Relaxed structures: amorphous As5Te90Se5

A learned potential made each cell by melting and quenching, and DFT then relaxed it at 0 K.

A cell of the glass, with its volume free (As4Se5Te88), relaxed in r2SCAN+rVV10:
97
Lattice="15.1727 0 0 0 15.1727 0 0 0 15.1727" pbc="T T T"
As 10.946 4.047 0.09
Te 14.383 2.093 0.384
Te 2.337 13.235 0.355
Te 11.801 7.706 0.669
Te 13.41 11.852 1.027
Te 8.484 12.798 1.014
Te 7.557 3.387 1.19
Te 9.244 5.719 1.23
Te 4.429 9.091 1.177
Te 8.652 10.082 1.37
Te 5.218 4.896 1.49
Te 1.705 2.397 1.697
Te 15.125 9.837 1.821
Te 2.272 7.182 2.03
Te 12.58 3.253 2.151
Te 6.148 0.555 2.298
Te 6.364 7.379 2.62
Te 3.953 13.201 2.674
Te 14.517 13.774 2.736
Te 10.849 0.87 3.103
Te 4.384 2.705 3.595
Te 12.68 7.424 3.555
Te 0.097 5.869 3.738
Te 2.023 11.627 4.011
Te 9.735 9.832 4.075
Te 6.936 10.069 4.058
Te 9.664 3.175 4.337
Te 0.665 1.936 4.456
Se 9.304 14.193 4.532
Te 12.571 13.76 4.724
Te 3.408 7.252 4.994
Te 2.426 4.448 5.108
Te 7.25 0.372 5.225
Te 2.998 0.633 5.267
Te 8.394 5.993 5.271
As 0.877 7.901 5.345
Te 3.852 10.27 5.552
Te 5.499 13.444 5.774
Te 12.64 11.267 5.971
Te 13.255 4.156 6.418
Te 1.239 13.37 6.424
Te 12.687 6.878 6.461
Te 6.187 4.556 6.688
Te 6.665 9.072 6.737
Te 10.865 2.882 6.817
Te 9.389 9.418 7.308
Te 14.633 0.274 7.535
Te 15.108 11.179 7.548
Te 10.246 13.073 7.534
Te 9.495 6.532 7.772
Te 0.513 6.937 7.796
Te 6.13 11.722 8.339
Te 1.256 2.246 8.453
Te 3.831 4.396 8.528
Se 8.568 14.776 8.644
Te 3.1 7.438 8.808
Te 3.518 0.401 8.958
Te 6.844 5.83 9.145
Te 12.22 9.632 9.138
Te 2.611 10.279 9.326
Te 8.377 3.285 9.857
Te 10.822 11.859 10.073
Te 5.967 13.961 10.106
Te 11.834 5.323 10.243
Te 13.614 14.83 10.279
Te 10.029 0.885 10.588
Te 14.111 2.734 10.596
Te 6.614 9.879 10.629
Te 10.533 7.691 10.804
As 0.903 14.029 11.1
Te 4.232 3.651 11.224
Te 14.496 5.574 11.16
Te 1.086 9.232 11.388
Te 14.155 10.991 11.37
As 3.908 1.016 11.482
Se 4.138 12.981 11.786
Te 7.969 6.697 12.085
Te 7.873 11.839 12.116
Te 11.887 2.419 12.497
Te 8.144 3.928 12.588
Te 1.576 0.821 12.7
Te 4.922 6.483 12.804
Te 7.944 0.706 12.853
Te 2.106 5.531 13.025
Se 0.016 12.855 13.004
Te 13.009 15.067 13.15
Te 10.488 10.367 13.215
Te 5.093 9.179 13.487
Te 13.03 9.348 13.761
Te 5.693 12.504 13.812
Te 10.558 13.142 14.231
Te 3.548 2.957 14.422
Se 12.46 5.694 14.394
Te 5.332 0.746 14.685
Te 0.789 7.282 14.727
Te 9.556 0.774 15.133
Te 1.917 10.487 15.055

A cell of the glass, with its volume free (As6Se5Te91), relaxed in r2SCAN+rVV10:
102
Lattice="15.5189 0 0 0 15.5189 0 0 0 15.5189" pbc="T T T"
Te 1.144 1.973 0.164
Te 4.05 11.713 0.469
Te 11.182 1.364 0.574
Te 11.716 5.262 0.614
Te 8.261 8.851 0.616
Te 7.915 1.812 0.871
Te 12.434 14.415 0.891
Te 14.636 11.839 1.111
Te 9.597 12.814 1.41
Te 4.16 0.561 1.46
As 11.64 9.138 1.457
Te 14.345 9.145 1.645
Te 5.561 3.041 1.778
Te 1.394 5.928 1.769
Te 7.226 11.201 1.771
Te 2.534 8.435 2.116
Te 5.22 7.305 2.273
Te 14.053 3.185 2.541
Te 7.722 5.467 2.475
Te 5.968 14.529 2.881
Te 11.6 7.001 3.038
Te 14.399 15.257 2.972
Te 11.243 2.666 3.127
Se 11.04 10.656 3.227
Te 9.257 14.298 3.739
Te 14.78 12.631 3.98
Te 3.142 4.351 4.434
Te 8.159 2.563 4.62
Te 2.261 13.298 4.686
Te 1.399 0.464 4.754
Te 5.297 6.117 4.779
Te 15.147 3.541 4.991
Te 15.136 6.496 5.206
Te 11.903 9.102 5.203
Te 15.401 9.637 5.268
Te 6.665 11.377 5.279
Te 2.714 9.736 5.366
Te 11.375 13.303 5.367
Te 4.887 14.276 5.425
Te 11.621 4.7 5.57
Te 7.741 8.847 5.582
As 9.011 4.73 6.053
Te 12.01 0.864 6.532
Te 8.236 0.625 6.581
Te 5.514 1.822 6.725
As 9.853 9.627 6.9
Te 2.959 3.53 7.098
As 14.499 14.11 7.318
Te 0.659 0.637 7.449
Te 10.078 13.173 7.796
Te 0.309 6.217 7.876
Te 3.03 6.71 7.93
As 10.017 7.336 7.924
Te 14.668 10.431 7.854
Te 6.252 4.298 8.008
Te 5.933 11.998 7.96
Te 12.25 3.297 8.093
Te 3.157 9.59 8.078
Se 0.603 12.472 8.133
Te 12.64 7.252 8.22
Te 9.022 3.818 8.479
As 11.307 15.327 8.822
Te 4.746 0.334 9.105
Te 6.683 7.646 9.339
Te 7.582 10.386 9.4
Se 13.433 14.331 9.464
Te 3.763 2.639 10.29
Te 9.64 7.871 10.48
Te 12.41 8.602 10.698
Se 12.65 2.309 10.75
Te 8.081 14.796 10.78
Te 0.905 2.426 11.02
Te 1.115 9.316 11.027
Te 11.171 11.743 11.088
Te 0.507 5.273 11.222
Te 3.312 5.878 11.224
Te 3.182 11.101 11.339
Te 0.766 14.699 11.418
Te 7.236 4.15 11.867
Te 6.252 6.642 12.033
Te 6.646 12.838 12.001
Te 10.494 2.027 12.105
Te 10.483 14.284 12.13
Te 13.01 4.898 12.266
Te 10.136 4.829 12.411
Se 5.072 9.832 12.494
Te 3.164 14.614 13.016
Te 8.33 9.653 13.52
Te 11.19 10.448 13.519
Te 14.368 14.899 13.466
Te 0.089 9.226 13.586
Te 14.055 11.506 13.567
Te 7.22 1.2 13.818
Te 3.214 2.072 13.912
Te 14.476 2.139 13.951
Te 3.572 5.138 13.993
Te 13.148 6.913 14.297
Te 6.019 14.238 14.45
Te 0.883 5.877 14.555
Te 3.933 9.217 14.839
Te 1.799 13.175 15.083
Te 8.987 5.571 15.48

A cell of the glass, with its volume free (As4Se5Te88), relaxed in r2SCAN+rVV10:
97
Lattice="15.2153 0 0 0 15.2153 0 0 0 15.2153" pbc="T T T"
Te 3.925 4.962 0.026
Te 8.946 11.08 0.2
Te 4.265 2.159 0.281
Te 13.656 13.911 0.379
Te 14.259 11.163 0.497
Te 3.546 8.334 0.567
Te 12.066 9.325 0.726
Te 6.402 11.851 0.837
Te 2.566 13.085 0.76
Te 6.782 2.239 1.676
As 11.346 0.998 1.982
Te 6.837 4.981 2.007
Te 11.485 5.158 2.147
Te 0.243 6.311 2.219
Se 6.64 8.46 2.177
Se 2.007 15.139 2.173
Te 13.011 2.929 2.522
Te 2.148 4.334 2.555
Te 9.068 7.84 2.694
Te 1.836 8.632 2.737
Te 14.749 14.792 2.902
Te 10.174 10.374 3.483
Te 3.335 11.357 3.494
Te 9.511 1.86 3.704
Te 8.734 14.393 3.781
Te 14.237 11.747 3.992
Te 11.414 13.268 4.089
Te 5.289 8.276 4.508
Te 13.713 8.964 4.484
Te 4.856 2.114 4.595
Te 5.082 5.335 4.586
Se 0.603 3.75 4.7
Te 10.437 5.493 4.796
Te 8.023 11.015 5.144
Te 5.362 13.844 5.109
As 1.2 1.526 5.212
As 7.31 5.193 6.074
Te 1.047 8.588 6.11
Te 2.212 11.268 6.066
Te 12.147 3.935 6.228
Te 7.204 2.522 6.409
Te 11.583 9.238 6.448
Te 7.524 8.681 6.567
Te 14.579 12.442 6.665
Te 14.156 5.781 6.835
Te 7.741 14.462 6.76
Te 3.287 1.918 6.898
Te 14.435 1.265 6.956
Te 3.484 13.994 6.991
Te 11.659 12.726 7.102
Te 3.673 8.124 7.335
Te 3.309 5.366 7.618
Te 10.886 0.139 7.871
Te 12.821 7.606 8.43
Te 6.601 6.043 8.465
Te 5.824 11.58 8.688
Te 9.341 5.804 8.82
Te 9.485 9.058 8.778
Te 8.983 2.844 8.997
Te 0.747 0.818 9.217
Te 8.571 11.706 9.369
Te 6.485 14.327 9.352
Te 0.058 9.613 9.573
Te 6.224 2.399 9.711
Te 2.054 11.635 9.723
Te 12.884 3.706 10.032
Te 11.698 11.916 9.984
Te 15.189 13.516 10.047
Te 2.551 5.284 10.299
Te 4.838 9.122 10.476
Te 11.418 14.584 10.767
Te 14.211 5.819 11.227
Te 3.48 1.757 11.267
Te 3.747 14.22 11.665
Te 4.657 6.492 11.765
Te 8.656 8.285 11.95
Te 11.714 6.965 12.026
Te 14.157 10.291 12.012
Te 12.003 2.544 12.399
Te 6.037 2.798 12.464
Te 8.741 4.056 12.504
Te 8.666 11.094 12.569
Te 5.445 10.549 12.875
Te 8.216 14.404 12.967
Te 14.439 1.306 13.104
Se 11.812 13.42 13.323
Te 1.591 13.875 13.363
Te 1.66 4.94 13.556
Te 0.31 8.479 13.589
Te 2.78 10.283 13.915
Te 6.892 7.744 14.038
Te 12.966 7.085 14.505
Te 8.633 5.559 14.788
As 10.103 14.259 14.794
Te 6.244 14.445 14.915
Te 0.169 3.052 14.98
Se 10.389 1.49 15.052

A cell of the glass, with its volume free (As6Se5Te91), relaxed in r2SCAN+rVV10:
102
Lattice="15.3457 0 0 0 15.3457 0 0 0 15.3457" pbc="T T T"
Te 8.735 1.904 0.401
Te 13.426 9.711 0.528
Te 2.376 10.363 0.705
Te 8.909 10.047 0.757
Te 4.651 14.31 0.758
As 11.883 3.133 0.855
Te 4.995 7.881 0.947
Te 8.538 5.914 1.193
Te 13.663 5.048 1.318
Te 11.028 7.109 1.267
Te 1.004 12.786 1.361
Te 0.555 3.267 1.596
Te 0.351 8.454 1.566
Te 3.526 1.5 1.764
Te 7.298 13.527 2.203
Te 6.614 9.761 2.282
Te 6.652 2.909 2.484
Te 13.786 15.264 2.563
Te 9.395 0.01 2.905
Te 11.715 13.283 3.058
Te 11.947 1.927 3.229
Te 13.744 11.143 3.189
Te 8.975 4.147 3.599
Te 1.984 6.344 3.789
Te 3.638 12.271 3.777
Te 4.199 8.166 3.995
Te 15.151 4.012 4.17
As 6.253 6.436 4.225
Te 9.621 11.207 4.268
Te 4.965 4.186 4.473
Te 3.169 14.947 4.457
Te 11.927 9.437 4.623
Te 11.459 5.652 5.347
Te 5.919 15.3 5.367
Te 1.912 10.949 5.568
Te 1.743 2.652 5.687
Te 6.353 11.169 5.857
Te 9.064 0.284 6.146
Te 14.53 8.698 6.112
Te 8.407 3.093 6.221
Te 10.495 12.81 6.355
Te 14.916 13.569 6.375
Te 1.402 6.693 6.529
Te 9.791 7.591 6.536
Te 13.391 0.562 6.557
Te 6.936 6.678 6.797
Te 11.443 3.562 7.183
Te 5.551 13.354 7.378
Te 4.036 5.478 7.466
Te 3.387 9.386 7.47
As 0.072 1.846 7.619
Te 1.961 14.247 7.682
Te 4.006 1.249 7.839
Te 14.139 4.102 8.05
Te 7.733 9.825 7.952
Te 13.266 7.856 8.434
Te 6.187 3.028 8.649
Te 9.179 12.089 8.886
Te 8.617 0.746 9.045
Te 11.801 10.332 9.088
Te 4.067 11.217 9.482
Te 0.844 7.373 9.599
Te 3.715 7.02 9.731
Se 12.418 1.492 9.897
Te 8.951 4.433 9.896
Te 2.482 2.269 9.993
Te 10.841 14.796 10.096
Te 9.861 8.396 10.187
Te 0.902 11.803 10.356
Te 1.845 14.722 10.521
Te 7.36 6.566 10.574
Te 13.942 13.372 10.888
Te 11.559 5.085 11.027
Te 5.265 2.599 11.309
Te 0.019 5.276 11.296
Te 6.169 13.863 11.507
Te 5.3 9.773 11.791
Te 8.114 2.123 11.887
Te 12.23 11.467 11.885
Te 8.127 11.583 11.939
As 11.789 2.545 12.001
Se 2.947 8.73 12.475
Se 9.734 9.361 12.532
As 4.072 12.611 12.731
Te 5.288 5.801 12.904
Se 13.899 2.778 13.047
Te 1.415 10.763 13.051
Te 13.219 8.069 13.207
Te 7.2 0.083 13.721
Te 0.313 6.687 13.675
Te 2.882 14.826 13.658
Te 11.223 6.097 13.782
Te 6.681 8.028 13.959
Te 8.527 4.259 14.186
Te 15.299 13.561 14.225
Te 3.277 2.559 14.441
Te 11.409 15.327 14.358
Te 12.572 12.701 14.656
Te 3.18 5.36 14.781
Se 4.903 11.833 14.823
Te 8.376 12.57 14.941
As 13.449 1.445 15.163

A cell of the glass, with its volume free (As4Se5Te88), relaxed in r2SCAN+rVV10:
97
Lattice="15.2953 0 0 0 15.2953 0 0 0 15.2953" pbc="T T T"
Te 0.691 12.921 0.014
Te 4.46 12.742 0.068
Te 8.806 11.102 0.231
Te 6.515 0.826 0.345
Te 14.443 5.924 0.368
Te 3.683 0.595 0.554
Te 3.809 6.437 0.585
Te 6.631 3.599 0.824
Te 0.519 0.123 1.111
Te 6.463 6.712 1.62
Te 13.788 3.474 1.701
Te 2.593 4.559 2.103
Te 9.91 5.031 2.252
Te 0.872 11.712 2.528
Te 9.769 7.798 2.699
Te 9.222 15.146 2.693
Te 13.254 10.967 2.771
Te 6.929 13.274 2.923
Te 1.141 8.546 3.058
Te 13.562 8.243 3.189
Te 3.239 0.316 3.348
Te 4.458 9.414 3.251
Te 3.859 12.144 3.321
Te 10.012 10.997 3.549
Te 5.787 3.652 3.741
Te 12.207 4.495 3.715
Te 5.86 0.852 4.077
Te 1.755 6.139 4.314
Te 11.061 13.965 4.416
Te 14.179 0.71 4.611
Te 0.018 3.276 4.749
Te 8.272 3.826 5.143
Te 7.676 11.769 5.107
Te 8.938 7.853 5.426
Te 6.478 6.559 5.633
Te 13.454 11.764 5.788
Te 0.835 13.48 5.862
Te 5.026 8.952 5.984
Te 11.228 10.037 6.008
Te 11.85 0.761 6.134
Te 4.877 12.684 6.482
Te 3.973 0.463 6.896
Te 10.798 5.636 6.988
Te 2.12 11.3 7.039
Te 3.719 3.334 7.079
Te 2.944 6.987 7.243
Te 15.074 9.591 7.431
Te 0.96 3.184 7.451
Te 8.063 0.263 7.571
Te 7.161 3 7.579
Te 9.604 12.723 7.879
As 0.32 14.972 8.036
Te 12.004 3.847 8.85
Te 8.921 6.614 8.843
Te 7.897 10.758 8.794
Te 0.743 5.874 8.86
Te 12.51 9.994 8.891
Se 2.519 15.053 8.967
Te 5.541 12.112 9.119
Te 4.396 8.028 9.397
Se 9.807 0.768 9.456
Se 14.649 13.46 9.693
As 12.847 6.178 9.818
Te 0.91 8.649 9.929
Te 5.489 1.299 10.011
Te 3.608 3.333 10.477
As 8.852 2.674 10.597
Te 5.809 5.936 10.65
Te 11.048 12.791 10.749
Te 14.394 2.823 10.941
Te 10.541 6.807 11.107
Te 1.138 12.3 11.07
Te 10.588 9.853 11.193
Se 7.252 7.987 11.323
Te 13.764 9.092 11.372
As 14.231 5.35 11.748
Te 8.721 13.788 11.891
Se 7.124 1.634 11.991
Te 10.942 2.535 12.261
Te 2.046 14.579 12.481
Te 3.545 9.758 12.582
Te 4.642 13.589 12.703
Te 12.863 14.292 12.794
Te 2.099 7.432 12.97
Te 7.655 11.532 13.019
Te 3.712 2.485 13.198
Te 7.22 4.708 13.3
Te 14.796 1.695 13.49
Te 12.509 5.339 13.776
Te 1.418 3.662 14.148
Te 7.282 7.343 14.174
Te 15.17 8.831 14.151
Te 9.986 1.702 14.68
Te 4.966 9.931 14.926
Te 11.212 14.426 14.9
Te 10.685 9.146 14.964
Te 12.918 10.79 15.053

A cell of the glass, with its volume free (As6Se5Te91), relaxed in r2SCAN+rVV10:
102
Lattice="15.3918 0 0 0 15.3918 0 0 0 15.3918" pbc="T T T"
Te 13.915 11.456 0.027
Te 13.657 4.393 0.162
Te 4.523 14.344 0.396
Te 7.712 0.197 0.553
Te 7.909 4.243 0.681
Te 0.489 14.626 0.684
Te 3.758 8.893 0.962
Te 9.856 13.852 1.088
Te 1.699 1.81 1.236
As 0.508 10.321 1.371
Te 11.614 7.349 1.582
Te 14.949 7.903 1.696
Te 8.632 10.005 1.865
Te 2.849 4.956 1.961
Te 5.433 5.982 2.222
Te 5.436 12.035 2.246
Te 8.93 7.323 2.383
Se 12.731 0.558 2.567
Se 12.323 12.222 3.069
Te 0.57 13.6 3.238
Te 5.48 2.067 3.728
Te 2.863 1.238 3.776
Te 8.982 2.317 3.791
Te 6.641 9.852 3.798
Te 14.363 2.122 3.871
Te 9.114 14.697 3.86
Se 13.949 9.011 3.99
As 13.424 14.135 4
Te 6.051 13.966 4.172
Te 11.889 5.484 4.325
Te 10.19 11.973 4.666
Te 2.353 7.417 4.767
Te 5.354 4.707 4.854
Te 1.395 9.986 5.13
Te 14.14 6.811 5.276
Te 3.508 13.552 5.545
Te 1.289 3.547 5.786
Te 10.552 8.984 5.772
Te 4.009 10.843 5.939
Te 9.802 6.138 6.108
Te 12.903 2.848 6.222
Te 7.359 11.643 6.179
Te 9.813 2.634 6.336
Te 5.288 7.544 6.457
Te 11.771 14.202 6.713
Te 0.332 12.865 6.761
Te 6.371 0.139 7.252
Te 13.572 11.238 7.299
Te 2.868 1.802 7.499
Te 2.621 6.87 7.669
Te 13.609 0.658 7.826
Te 8.623 9.653 7.756
Te 4.912 3.889 7.905
Te 0.167 5.045 7.861
Te 0.016 9.174 8.035
Te 6.905 6.166 8.316
Te 11.808 6.961 8.38
Te 7.601 2.284 8.608
Te 6.763 13.06 8.892
Te 9.959 13.725 8.867
Te 3.561 10.069 9.032
Te 0.992 14.144 9.25
Te 11.852 4.307 9.379
Te 3.73 13.132 9.49
Te 4.454 0.548 9.78
Te 9.796 0.856 9.977
Te 1.156 2.946 10.075
Te 13.87 8.051 10.096
Te 6.538 10.368 10.098
Te 1.906 6.557 10.696
Te 9.483 4.142 10.883
Te 5.995 6.965 10.891
Te 12.948 13.081 10.867
Te 9.973 7.532 10.975
Te 11.06 10.109 11.173
Te 13.3 0.447 11.333
Te 0.066 11.942 11.294
Te 4.349 4.828 11.387
Te 2.709 9.061 11.525
Te 2.198 0.72 11.565
Te 8.699 11.519 11.705
Te 14.25 3.563 11.825
Te 6.533 2.977 12.161
Se 6.509 14.436 12.404
Te 14.247 10.025 13.068
As 8.379 0.322 13.301
Se 4.621 11.547 13.254
Te 10.282 13.9 13.515
Te 11.575 4.563 13.68
Te 8.98 7.516 13.702
Te 6.929 9.492 13.793
Te 13.005 0.597 14.11
As 14.91 2.516 14.21
Te 0.571 7.336 14.259
Te 4.999 7.472 14.307
As 6.256 12.99 14.297
Te 2.507 12.825 14.482
Te 2.486 5.276 14.643
Te 11.089 9.047 14.743
As 1.816 9.72 14.735
Te 5.875 2.807 14.826
Te 10.096 2.709 15.127
